Relaxed structures from a DFT study of O3 adsorbed on amorphous SiO2 with 4.1 F per nm²

They can include metastable forms and reference structures, such as a clean host or a free molecule. Learned potentials proposed many of the starting structures, and made any amorphous part.

A slab (F6H6O57Si29), relaxed in r2SCAN+rVV10 with the first 34 atoms held:
98
Lattice="12.0481 0 0 -0.1842 12.0409 0 0 0 27" pbc="T T F"
H 6.495 8.504 5
H 1.397 2.37 5.221
H 5.891 4.253 5.189
H 11.44 11.547 5.236
O 0.269 11.591 5.618
O 0.771 2.226 5.933
O 8.161 3.645 6.092
H 10.633 4.226 6.212
Si 6.606 3.958 6.436
Si 6.571 8.685 6.449
Si 0.771 0.764 6.654
O 7.192 10.182 6.744
H 2.94 4.14 6.884
Si 9.444 3.98 7.027
O 5.941 2.668 7.147
O 7.549 7.546 7.092
O 5.076 8.57 7.086
O 2.237 0.405 7.21
O 6.488 5.182 7.481
O 9.145 0.083 7.704
O 11.695 0.874 7.784
O 9.067 5.368 7.81
O 3.884 10.753 7.875
O 9.703 2.679 7.951
Si 7.654 6.183 7.968
Si 7.948 10.878 8
Si 3.326 0.06 8.346
Si 10.2 1.178 8.301
Si 4.285 9.267 8.312
O 8.806 9.659 8.647
O 2.967 8.441 8.835
O 6.863 11.426 9.101
O 5.329 9.28 9.562
O 2.308 11.819 9.685
Si 3.013 4.295 8.329
O 3.001 5.89 8.467
O 4.47 1.165 8.659
Si 5.36 2.516 8.664
O 4.383 3.75 8.984
O 1.804 3.587 9.147
O 7.307 6.454 9.519
Si 2.845 7.024 9.575
O 6.539 2.619 9.786
O 10.35 1.101 9.902
Si 9.18 9.476 10.222
O 1.401 6.795 10.287
O 10.662 10.01 10.499
O 11.732 3.294 10.554
O 4.124 7.039 10.581
Si 1.302 3.312 10.664
O 9.004 7.96 10.737
Si 7.102 11.495 10.709
O 9.046 3.183 10.757
Si 10.459 2.371 10.911
Si 4.972 8.396 10.921
Si 7.612 2.443 10.981
Si 7.663 7.076 10.957
Si 1.997 0.283 11.133
O 7.959 0.868 11.06
O 8.147 10.348 11.099
O 1.937 1.914 11.21
O 0.315 11.802 11.342
O 6.405 7.945 11.522
O 1.722 4.574 11.632
Si 1.179 6.113 11.745
O 5.849 11.356 11.731
Si 11.414 10.595 11.8
O 4.001 9.26 11.878
O 7.999 5.919 12.026
O 5.069 4.904 12.205
O 11.712 6.094 12.349
O 0.237 9.342 12.334
O 2.737 11.609 12.258
O 10.727 1.828 12.398
O 7.124 2.802 12.49
O 4.243 2.952 12.599
O 1.929 7.172 12.736
O 10.371 11.246 12.876
O 4.5 4.117 13.003
Si 3.355 10.279 12.961
Si 1.138 8.47 13.361
Si 5.9 11.372 13.374
Si 10.289 0.703 13.459
Si 8.544 5.66 13.508
F 9.199 4.226 13.571
Si 7.401 1.903 13.827
F 7.114 10.493 13.847
O 6.214 0.822 13.943
O 8.768 1.044 13.868
Si 11.301 6.483 13.89
O 9.704 6.699 13.937
O 2.272 9.49 13.883
O 4.539 10.749 13.941
O 0.062 7.803 14.387
F 7.366 5.736 14.53
F 11.182 0.853 14.741
F 11.695 5.287 14.831
F 7.308 2.861 15.059

A slab (F6H6O57Si29), relaxed in r2SCAN+rVV10 with the first 34 atoms held:
98
Lattice="12.0481 0 0 -0.1842 12.0409 0 0 0 27" pbc="T T F"
H 6.495 8.504 5
H 1.397 2.37 5.221
H 5.891 4.253 5.189
H 11.44 11.547 5.236
O 0.269 11.591 5.618
O 0.771 2.226 5.933
O 8.161 3.645 6.092
H 10.633 4.226 6.212
Si 6.606 3.958 6.436
Si 6.571 8.685 6.449
Si 0.771 0.764 6.654
O 7.192 10.182 6.744
H 2.94 4.14 6.884
Si 9.444 3.98 7.027
O 5.941 2.668 7.147
O 7.549 7.546 7.092
O 5.076 8.57 7.086
O 2.237 0.405 7.21
O 6.488 5.182 7.481
O 9.145 0.083 7.704
O 11.695 0.874 7.784
O 9.067 5.368 7.81
O 3.884 10.753 7.875
O 9.703 2.679 7.951
Si 7.654 6.183 7.968
Si 7.948 10.878 8
Si 3.326 0.06 8.346
Si 10.2 1.178 8.301
Si 4.285 9.267 8.312
O 8.806 9.659 8.647
O 2.967 8.441 8.835
O 6.863 11.426 9.101
O 5.329 9.28 9.562
O 2.308 11.819 9.685
Si 3.015 4.298 8.33
O 3.015 5.893 8.47
O 4.47 1.164 8.659
Si 5.36 2.515 8.66
O 4.383 3.747 8.988
O 1.804 3.595 9.149
O 7.311 6.455 9.519
Si 2.85 7.025 9.578
O 6.538 2.621 9.78
O 10.346 1.099 9.902
Si 9.186 9.481 10.221
O 1.4 6.796 10.278
O 10.665 10.026 10.495
O 11.737 3.28 10.551
O 4.125 7.039 10.594
Si 1.306 3.314 10.668
O 9.016 7.963 10.733
Si 7.104 11.494 10.709
O 9.046 3.185 10.755
Si 10.458 2.369 10.911
Si 4.976 8.399 10.926
Si 7.612 2.445 10.976
Si 7.67 7.085 10.953
Si 2.002 0.289 11.135
O 7.957 0.87 11.056
O 8.152 10.352 11.099
O 1.964 1.923 11.213
O 0.315 11.821 11.347
O 6.422 7.969 11.507
O 1.704 4.58 11.635
Si 1.163 6.117 11.737
O 5.852 11.354 11.731
Si 11.41 10.614 11.8
O 3.995 9.269 11.867
O 7.998 5.929 12.025
O 11.694 6.11 12.337
O 0.233 9.36 12.336
O 2.738 11.612 12.261
O 10.72 1.836 12.402
O 7.097 2.812 12.471
O 1.914 7.177 12.728
O 4.951 5.11 12.862
O 10.361 11.26 12.872
Si 3.355 10.278 12.96
Si 1.13 8.479 13.358
Si 5.897 11.379 13.374
Si 10.263 0.714 13.459
Si 8.533 5.672 13.509
F 9.174 4.232 13.582
Si 7.37 1.922 13.813
O 4.439 5.761 13.809
O 6.186 0.836 13.931
O 8.739 1.061 13.85
Si 11.293 6.491 13.883
O 9.696 6.704 13.942
O 4.695 6.989 13.89
O 2.27 9.49 13.88
F 7.119 10.517 13.858
O 4.542 10.743 13.94
O 0.053 7.81 14.381
F 7.352 5.763 14.53
F 11.14 0.86 14.753
F 11.697 5.291 14.814
F 7.285 2.877 15.049

A slab (F6H6O57Si29), relaxed in r2SCAN+rVV10 with the first 34 atoms held:
98
Lattice="12.0481 0 0 -0.1842 12.0409 0 0 0 27" pbc="T T F"
H 6.495 8.504 5
H 1.397 2.37 5.221
H 5.891 4.253 5.189
H 11.44 11.547 5.236
O 0.269 11.591 5.618
O 0.771 2.226 5.933
O 8.161 3.645 6.092
H 10.633 4.226 6.212
Si 6.606 3.958 6.436
Si 6.571 8.685 6.449
Si 0.771 0.764 6.654
O 7.192 10.182 6.744
H 2.94 4.14 6.884
Si 9.444 3.98 7.027
O 5.941 2.668 7.147
O 7.549 7.546 7.092
O 5.076 8.57 7.086
O 2.237 0.405 7.21
O 6.488 5.182 7.481
O 9.145 0.083 7.704
O 11.695 0.874 7.784
O 9.067 5.368 7.81
O 3.884 10.753 7.875
O 9.703 2.679 7.951
Si 7.654 6.183 7.968
Si 7.948 10.878 8
Si 3.326 0.06 8.346
Si 10.2 1.178 8.301
Si 4.285 9.267 8.312
O 8.806 9.659 8.647
O 2.967 8.441 8.835
O 6.863 11.426 9.101
O 5.329 9.28 9.562
O 2.308 11.819 9.685
Si 3.015 4.298 8.33
O 3.015 5.893 8.47
O 4.47 1.164 8.659
Si 5.36 2.515 8.66
O 4.383 3.747 8.988
O 1.805 3.594 9.15
O 7.312 6.454 9.519
Si 2.849 7.025 9.578
O 6.538 2.621 9.78
O 10.347 1.099 9.902
Si 9.186 9.481 10.221
O 1.4 6.795 10.278
O 10.665 10.026 10.496
O 11.737 3.281 10.552
O 4.125 7.039 10.593
Si 1.306 3.314 10.668
O 9.016 7.963 10.732
Si 7.104 11.495 10.709
O 9.046 3.185 10.755
Si 10.458 2.37 10.911
Si 4.977 8.398 10.925
Si 7.612 2.445 10.976
Si 7.67 7.085 10.953
Si 2.002 0.289 11.135
O 7.957 0.871 11.056
O 8.152 10.351 11.099
O 1.964 1.923 11.213
O 0.315 11.82 11.349
O 6.422 7.968 11.507
O 1.705 4.58 11.636
Si 1.163 6.117 11.737
O 5.851 11.355 11.731
Si 11.409 10.614 11.802
O 3.997 9.267 11.869
O 8 5.93 12.026
O 11.694 6.109 12.339
O 0.23 9.36 12.339
O 2.739 11.611 12.261
O 10.719 1.837 12.402
O 7.097 2.813 12.471
O 1.914 7.178 12.728
O 4.952 5.101 12.857
O 10.359 11.262 12.873
Si 3.355 10.277 12.961
Si 1.13 8.479 13.359
Si 5.897 11.38 13.374
Si 10.262 0.716 13.46
Si 8.533 5.672 13.51
F 9.173 4.232 13.583
Si 7.369 1.923 13.813
O 4.437 5.748 13.805
O 6.186 0.837 13.931
O 8.739 1.063 13.852
Si 11.294 6.489 13.885
O 9.698 6.702 13.946
O 4.691 6.976 13.888
O 2.27 9.49 13.881
F 7.12 10.519 13.857
O 4.542 10.744 13.94
O 0.055 7.808 14.383
F 7.351 5.764 14.53
F 11.14 0.862 14.753
F 11.698 5.288 14.815
F 7.281 2.879 15.049

A slab (F6H6O57Si29), relaxed in r2SCAN+rVV10 with the first 34 atoms held:
98
Lattice="12.0481 0 0 -0.1842 12.0409 0 0 0 27" pbc="T T F"
H 6.495 8.504 5
H 1.397 2.37 5.221
H 5.891 4.253 5.189
H 11.44 11.547 5.236
O 0.269 11.591 5.618
O 0.771 2.226 5.933
O 8.161 3.645 6.092
H 10.633 4.226 6.212
Si 6.606 3.958 6.436
Si 6.571 8.685 6.449
Si 0.771 0.764 6.654
O 7.192 10.182 6.744
H 2.94 4.14 6.884
Si 9.444 3.98 7.027
O 5.941 2.668 7.147
O 7.549 7.546 7.092
O 5.076 8.57 7.086
O 2.237 0.405 7.21
O 6.488 5.182 7.481
O 9.145 0.083 7.704
O 11.695 0.874 7.784
O 9.067 5.368 7.81
O 3.884 10.753 7.875
O 9.703 2.679 7.951
Si 7.654 6.183 7.968
Si 7.948 10.878 8
Si 3.326 0.06 8.346
Si 10.2 1.178 8.301
Si 4.285 9.267 8.312
O 8.806 9.659 8.647
O 2.967 8.441 8.835
O 6.863 11.426 9.101
O 5.329 9.28 9.562
O 2.308 11.819 9.685
Si 3.014 4.298 8.329
O 3.011 5.893 8.472
O 4.471 1.163 8.661
Si 5.362 2.513 8.662
O 4.387 3.748 8.973
O 1.808 3.593 9.153
O 7.304 6.457 9.517
Si 2.843 7.026 9.578
O 6.542 2.617 9.783
O 10.349 1.1 9.902
Si 9.179 9.477 10.223
O 1.397 6.794 10.284
O 10.66 10.015 10.498
O 11.74 3.284 10.558
O 4.114 7.047 10.595
Si 1.311 3.314 10.672
O 9 7.961 10.74
Si 7.101 11.495 10.71
O 9.049 3.183 10.757
Si 10.462 2.369 10.913
Si 4.968 8.401 10.923
Si 7.615 2.442 10.981
Si 7.658 7.077 10.956
Si 2 0.289 11.134
O 7.96 0.867 11.059
O 8.144 10.347 11.099
O 1.962 1.921 11.216
O 0.312 11.818 11.337
O 6.4 7.944 11.525
O 1.718 4.579 11.64
O 4.912 4.357 11.695
Si 1.173 6.116 11.746
O 5.847 11.361 11.732
Si 11.415 10.606 11.795
O 4.002 9.267 11.882
O 7.987 5.916 12.025
O 11.704 6.103 12.347
O 0.247 9.358 12.326
O 2.732 11.609 12.261
O 10.723 1.829 12.402
O 7.119 2.804 12.487
O 1.923 7.178 12.735
O 4.754 4.614 12.919
O 10.371 11.249 12.873
Si 3.353 10.282 12.966
Si 1.135 8.479 13.358
Si 5.896 11.379 13.376
Si 10.279 0.704 13.46
Si 8.543 5.659 13.503
F 9.204 4.228 13.564
O 4.328 3.693 13.658
Si 7.391 1.907 13.827
F 7.111 10.502 13.849
O 6.201 0.83 13.944
O 8.755 1.04 13.858
Si 11.294 6.493 13.887
O 9.695 6.705 13.932
O 2.272 9.491 13.887
O 4.537 10.754 13.945
O 0.051 7.817 14.378
F 7.357 5.725 14.518
F 11.164 0.852 14.747
F 11.688 5.302 14.832
F 7.32 2.864 15.062
